Relaxed structures from a DFT study of Al on Si's site next to As on Si's site in Si (Fd-3m)

They can include metastable forms, forms that only their symmetry keeps from distorting, and reference structures, such as a clean host or a free molecule. Many lattices were held, and may come from another functional. Learned potentials proposed many of the starting structures, and made any amorphous part.

A supercell with the defect (1 Al, 1 As and 214 Si atoms), relaxed in r2SCAN:
216
Lattice="16.3327 0 0 0 0 16.3327 0 -16.3327 0" pbc="T T T"
Si 0.68 -15.651 0.679
Si 6.131 -15.651 0.686
Si 11.568 -15.651 0.679
Si 3.403 -12.929 0.681
Si 8.848 -12.929 0.68
Si 14.29 -12.93 0.68
Si 0.681 -10.203 0.686
Si 6.125 -10.208 0.68
Si 11.568 -10.209 0.68
Si 3.403 -7.486 0.68
Si 8.847 -7.486 0.68
Si 14.289 -7.492 0.686
Si 0.681 -4.765 0.68
Si 6.124 -4.764 0.68
Si 11.568 -4.764 0.681
Si 3.404 -2.042 0.68
Si 8.842 -2.042 0.685
Si 14.29 -2.041 0.678
Si 4.765 -14.289 2.041
Si 10.208 -14.29 2.04
Si 15.652 -14.29 2.04
Si 2.043 -11.569 2.043
Si 7.486 -11.568 2.041
Si 12.929 -11.569 2.04
Si 4.764 -8.847 2.041
Si 10.208 -8.847 2.041
Si 15.651 -8.845 2.043
Si 2.042 -6.125 2.04
Si 7.487 -6.124 2.041
Si 12.928 -6.126 2.041
Si 4.765 -3.402 2.04
Si 10.209 -3.403 2.042
Si 15.651 -3.403 2.038
Si 2.043 -0.679 2.038
Si 7.485 -0.68 2.042
Si 12.93 -0.68 2.04
Si 3.402 -15.651 3.4
Si 8.841 -15.651 3.397
Si 14.287 -15.649 3.401
Si 0.679 -12.931 3.404
Si 6.124 -12.929 3.403
Si 11.568 -12.929 3.401
Si 3.403 -10.209 3.403
Si 8.847 -10.208 3.402
Si 14.289 -10.203 3.397
Si 0.682 -7.489 3.4
Si 6.126 -7.487 3.402
Si 11.568 -7.486 3.403
Si 3.406 -4.767 3.399
Si 8.847 -4.764 3.403
Si 14.29 -4.764 3.4
Si 0.68 -2.041 3.397
Si 6.128 -2.043 3.399
Si 11.57 -2.041 3.403
Si 2.043 -14.293 4.766
Si 7.486 -14.289 4.762
Si 12.927 -14.288 4.762
Si 4.763 -11.569 4.764
Si 10.208 -11.568 4.763
Si 15.651 -11.558 4.753
Si 2.042 -8.848 4.763
Si 7.486 -8.847 4.763
Si 12.928 -8.847 4.762
Si 4.765 -6.126 4.762
Si 10.209 -6.124 4.764
Si 15.648 -6.133 4.755
Si 2.043 -3.403 4.753
Si 7.488 -3.402 4.763
Si 12.933 -3.404 4.766
Si 4.773 -0.675 4.754
Si 10.197 -0.679 4.752
Si 15.652 -0.68 4.756
Si 6.127 -15.651 6.125
Si 11.55 -15.653 6.107
Si 0.662 -15.645 6.126
Si 3.4 -12.929 6.127
Si 8.846 -12.929 6.125
Si 14.292 -12.912 6.108
Si 0.68 -10.209 6.124
Si 6.124 -10.209 6.124
Si 11.568 -10.208 6.125
Si 3.406 -7.49 6.121
Si 8.847 -7.486 6.124
Si 14.29 -7.489 6.125
Si 0.692 -4.783 6.106
Si 6.128 -4.767 6.121
Si 11.568 -4.762 6.127
Si 3.422 -2.053 6.105
Si 8.847 -2.042 6.124
Si 14.284 -2.024 6.126
Si 15.635 -3.446 7.444
Si 2.085 -0.663 7.442
Si 4.761 -14.293 7.484
Si 10.207 -14.288 7.484
Si 15.634 -14.268 7.473
Si 2.038 -11.57 7.489
Si 7.485 -11.569 7.484
Si 12.928 -11.568 7.484
Si 15.651 -8.85 7.485
Si 4.764 -8.848 7.485
Si 10.209 -8.845 7.484
Si 2.043 -6.136 7.485
Si 7.487 -6.125 7.485
Si 12.933 -6.122 7.484
Si 4.775 -3.403 7.484
Si 10.209 -3.399 7.489
Si 7.489 -0.679 7.485
Si 12.906 -0.662 7.472
Si 8.849 -15.651 8.848
Si 14.251 -15.614 8.795
Si 0.678 -12.933 8.849
Si 6.123 -12.931 8.849
Si 3.403 -10.209 8.847
Si 8.841 -10.203 8.847
Si 14.29 -10.211 8.848
Si 0.679 -7.492 8.848
Si 6.127 -7.489 8.845
Si 11.569 -7.485 8.849
Si 3.422 -4.783 8.835
Si 8.847 -4.765 8.847
As 0.711 -2.072 8.816
Si 6.131 -2.041 8.848
Si 11.571 -2.04 8.848
Si 3.401 -15.645 8.866
Si 11.557 -12.918 8.85
Si 14.283 -4.764 8.866
Si 2.054 -14.268 10.226
Si 7.487 -14.29 10.208
Si 12.92 -14.28 10.193
Si 4.775 -11.558 10.209
Si 10.199 -11.56 10.207
Si 15.651 -11.571 10.209
Si 2.042 -8.85 10.209
Si 7.485 -8.845 10.208
Si 12.929 -8.848 10.208
Si 4.773 -6.133 10.212
Si 10.197 -6.135 10.209
Si 15.651 -6.133 10.209
Si 2.083 -3.446 10.225
Si 7.489 -3.403 10.209
Si 12.906 -3.415 10.226
Si 4.771 -0.68 10.208
Si 10.21 -0.679 10.209
Al 15.613 -0.641 10.246
Si 11.577 -15.654 11.567
Si 0.732 -15.615 11.609
Si 6.127 -15.649 11.573
Si 3.42 -12.912 11.568
Si 8.848 -12.93 11.57
Si 14.293 -12.939 11.567
Si 0.679 -10.21 11.57
Si 6.13 -10.203 11.57
Si 11.568 -10.21 11.57
Si 3.402 -7.489 11.57
Si 8.842 -7.492 11.571
Si 14.287 -7.489 11.573
Si 0.661 -4.764 11.577
Si 6.127 -4.764 11.57
Si 11.55 -4.781 11.569
Si 14.252 -2.094 11.608
Si 3.401 -2.024 11.576
Si 8.849 -2.041 11.57
Si 4.765 -14.288 12.933
Si 10.212 -14.294 12.926
Si 15.667 -14.28 12.94
Si 2.043 -11.568 12.932
Si 7.488 -11.569 12.931
Si 12.934 -11.573 12.926
Si 4.765 -8.847 12.932
Si 10.208 -8.848 12.931
Si 15.652 -8.848 12.931
Si 2.044 -6.122 12.927
Si 7.486 -6.125 12.932
Si 12.927 -6.126 12.933
Si 4.761 -3.404 12.927
Si 10.207 -3.403 12.932
Si 7.488 -0.68 12.93
Si 12.921 -0.694 12.94
Si 15.634 -3.416 12.954
Si 2.055 -0.662 12.954
Si 3.42 -15.653 14.31
Si 8.848 -15.651 14.292
Si 14.293 -15.654 14.283
Si 0.677 -12.918 14.304
Si 6.126 -12.929 14.292
Si 11.57 -12.932 14.29
Si 3.403 -10.207 14.292
Si 8.847 -10.209 14.292
Si 14.289 -10.21 14.292
Si 0.678 -7.485 14.291
Si 6.124 -7.486 14.292
Si 11.567 -7.488 14.293
Si 3.4 -4.762 14.292
Si 8.846 -4.764 14.292
Si 14.291 -4.781 14.309
Si 0.679 -2.04 14.289
Si 6.124 -2.04 14.29
Si 11.557 -2.038 14.303
Si 12.934 -14.294 15.648
Si 15.651 -0.679 15.65
Si 2.043 -14.288 15.653
Si 7.488 -14.29 15.652
Si 4.764 -11.568 15.652
Si 10.21 -11.57 15.65
Si 15.653 -11.56 15.661
Si 2.043 -8.845 15.651
Si 7.486 -8.847 15.652
Si 12.929 -8.848 15.652
Si 4.763 -6.124 15.651
Si 10.208 -6.125 15.652
Si 15.651 -6.135 15.663
Si 2.039 -3.399 15.651
Si 7.485 -3.403 15.651
Si 12.928 -3.403 15.653
Si 4.775 -0.679 15.663
Si 10.2 -0.681 15.66

A supercell with the defect (1 As and 215 Si atoms, charge +1), relaxed in r2SCAN:
216
Lattice="16.3327 0 0 0 0 16.3327 0 -16.3327 0" pbc="T T T"
Si 0.682 -15.651 0.684
Si 6.124 -15.652 0.68
Si 11.567 -15.653 0.682
Si 3.404 -12.929 0.681
Si 8.846 -12.93 0.681
Si 14.291 -12.929 0.682
Si 0.681 -10.209 0.68
Si 6.125 -10.208 0.681
Si 11.568 -10.208 0.681
Si 3.403 -7.487 0.681
Si 8.846 -7.487 0.681
Si 14.29 -7.486 0.681
Si 0.68 -4.765 0.682
Si 6.125 -4.765 0.681
Si 11.567 -4.766 0.682
Si 3.404 -2.042 0.682
Si 8.847 -2.043 0.681
Si 14.289 -2.044 0.684
Si 4.765 -14.29 2.041
Si 10.207 -14.29 2.041
Si 15.653 -14.289 2.041
Si 2.043 -11.567 2.04
Si 7.486 -11.568 2.041
Si 12.93 -11.568 2.041
Si 4.765 -8.846 2.041
Si 10.208 -8.847 2.041
Si 15.653 -8.847 2.041
Si 2.043 -6.125 2.041
Si 7.486 -6.125 2.041
Si 12.93 -6.126 2.041
Si 4.765 -3.403 2.041
Si 10.207 -3.403 2.041
Si 15.652 -3.404 2.041
Si 2.044 -0.68 2.041
Si 7.486 -0.68 2.041
Si 12.929 -0.68 2.042
Si 3.404 -15.652 3.401
Si 8.847 -15.652 3.403
Si 14.29 -15.651 3.399
Si 0.68 -12.928 3.401
Si 6.125 -12.93 3.402
Si 11.568 -12.929 3.402
Si 3.403 -10.207 3.402
Si 8.846 -10.208 3.402
Si 14.29 -10.209 3.403
Si 0.681 -7.485 3.403
Si 6.125 -7.486 3.402
Si 11.568 -7.487 3.403
Si 3.404 -4.765 3.402
Si 8.846 -4.765 3.402
Si 14.291 -4.765 3.402
Si 0.682 -2.043 3.399
Si 6.124 -2.043 3.403
Si 11.567 -2.042 3.402
Si 2.047 -14.286 4.758
Si 7.487 -14.29 4.762
Si 12.93 -14.291 4.76
Si 4.766 -11.567 4.761
Si 10.208 -11.568 4.763
Si 15.655 -11.569 4.763
Si 2.043 -8.846 4.762
Si 7.486 -8.846 4.763
Si 12.93 -8.847 4.762
Si 4.765 -6.125 4.763
Si 10.207 -6.126 4.762
Si 15.651 -6.124 4.764
Si 2.042 -3.402 4.76
Si 7.486 -3.403 4.762
Si 12.926 -3.406 4.759
Si 4.764 -0.678 4.763
Si 10.208 -0.682 4.764
Si 15.653 -0.68 4.755
Si 0.681 -15.651 6.112
Si 6.127 -15.652 6.123
Si 11.567 -15.647 6.123
Si 3.405 -12.928 6.122
Si 8.846 -12.929 6.124
Si 14.285 -12.929 6.123
Si 0.681 -10.206 6.123
Si 6.125 -10.207 6.124
Si 11.568 -10.207 6.124
Si 3.404 -7.487 6.124
Si 8.846 -7.487 6.125
Si 14.291 -7.487 6.124
Si 0.686 -4.765 6.123
Si 6.125 -4.765 6.124
Si 11.567 -4.766 6.123
Si 3.404 -2.047 6.123
Si 8.845 -2.042 6.124
Si 14.291 -2.042 6.113
Si 4.769 -14.286 7.481
Si 10.206 -14.291 7.485
Si 15.67 -14.281 7.476
Si 2.047 -11.563 7.481
Si 7.487 -11.567 7.484
Si 12.93 -11.566 7.485
Si 4.765 -8.846 7.485
Si 10.207 -8.847 7.485
Si 15.653 -8.846 7.484
Si 2.042 -6.127 7.485
Si 7.486 -6.125 7.485
Si 12.926 -6.129 7.482
Si 4.767 -3.402 7.485
Si 10.204 -3.406 7.482
Si 15.636 -3.411 7.477
Si 2.052 -0.662 7.476
Si 7.486 -0.68 7.484
Si 12.921 -0.697 7.477
Si 3.416 -15.651 8.846
Si 8.844 -15.651 8.846
Si 14.255 -15.615 8.809
Si 0.681 -12.917 8.846
Si 6.127 -12.928 8.847
Si 11.567 -12.929 8.841
Si 3.404 -10.206 8.847
Si 8.847 -10.209 8.847
Si 14.29 -10.205 8.846
Si 0.682 -7.489 8.846
Si 6.124 -7.485 8.847
Si 11.567 -7.488 8.847
Si 3.404 -4.765 8.841
Si 8.845 -4.765 8.847
Si 14.29 -4.776 8.847
Si 0.718 -2.077 8.809
Si 6.128 -2.043 8.846
Si 11.557 -2.042 8.847
Si 2.051 -14.281 10.19
Si 7.486 -14.289 10.207
Si 12.922 -14.282 10.224
Si 4.764 -11.569 10.205
Si 10.208 -11.569 10.209
Si 15.653 -11.561 10.207
Si 2.043 -8.846 10.207
Si 7.486 -8.847 10.207
Si 12.929 -8.847 10.208
Si 4.764 -6.124 10.209
Si 10.208 -6.125 10.206
Si 15.652 -6.133 10.208
Si 2.05 -3.411 10.224
Si 7.486 -3.404 10.208
Si 12.921 -3.412 10.192
Si 4.772 -0.68 10.207
Si 10.2 -0.681 10.208
As 15.651 -0.682 10.209
Si 6.128 -15.651 11.57
Si 11.557 -15.652 11.57
Si 0.718 -15.615 11.605
Si 3.404 -12.928 11.575
Si 8.845 -12.929 11.569
Si 14.291 -12.918 11.569
Si 0.682 -10.205 11.57
Si 6.124 -10.209 11.57
Si 11.567 -10.207 11.569
Si 3.404 -7.487 11.569
Si 8.847 -7.486 11.57
Si 14.289 -7.49 11.571
Si 0.68 -4.776 11.57
Si 6.126 -4.765 11.569
Si 11.566 -4.767 11.576
Si 14.252 -2.08 11.608
Si 3.414 -2.042 11.569
Si 8.843 -2.043 11.571
Si 4.767 -14.291 12.93
Si 10.204 -14.287 12.934
Si 15.636 -14.282 12.938
Si 2.042 -11.566 12.93
Si 7.486 -11.568 12.93
Si 12.926 -11.565 12.934
Si 4.765 -8.847 12.93
Si 10.207 -8.847 12.93
Si 15.652 -8.847 12.931
Si 2.046 -6.129 12.934
Si 7.486 -6.126 12.93
Si 12.93 -6.128 12.93
Si 4.768 -3.406 12.934
Si 10.204 -3.403 12.93
Si 15.668 -3.412 12.94
Si 2.05 -0.697 12.939
Si 7.486 -0.68 12.931
Si 12.921 -0.664 12.94
Si 8.845 -15.652 14.293
Si 14.291 -15.652 14.303
Si 3.404 -15.647 14.293
Si 0.686 -12.929 14.293
Si 6.125 -12.929 14.292
Si 11.567 -12.929 14.293
Si 3.404 -10.207 14.292
Si 8.846 -10.208 14.292
Si 14.291 -10.207 14.293
Si 0.68 -7.488 14.293
Si 6.125 -7.487 14.292
Si 11.567 -7.488 14.293
Si 3.404 -4.766 14.293
Si 8.845 -4.766 14.293
Si 14.284 -4.767 14.294
Si 0.68 -2.042 14.303
Si 6.126 -2.042 14.293
Si 11.566 -2.049 14.294
Si 2.042 -14.291 15.655
Si 7.486 -14.29 15.653
Si 12.926 -14.287 15.656
Si 4.765 -11.568 15.652
Si 10.207 -11.568 15.653
Si 15.651 -11.569 15.652
Si 2.042 -8.847 15.653
Si 7.486 -8.847 15.652
Si 12.93 -8.847 15.653
Si 4.765 -6.126 15.653
Si 10.207 -6.126 15.653
Si 15.654 -6.125 15.652
Si 2.046 -3.407 15.656
Si 7.486 -3.403 15.653
Si 12.93 -3.403 15.656
Si 4.764 -0.682 15.652
Si 10.208 -0.679 15.652
Si 15.652 -0.681 15.66
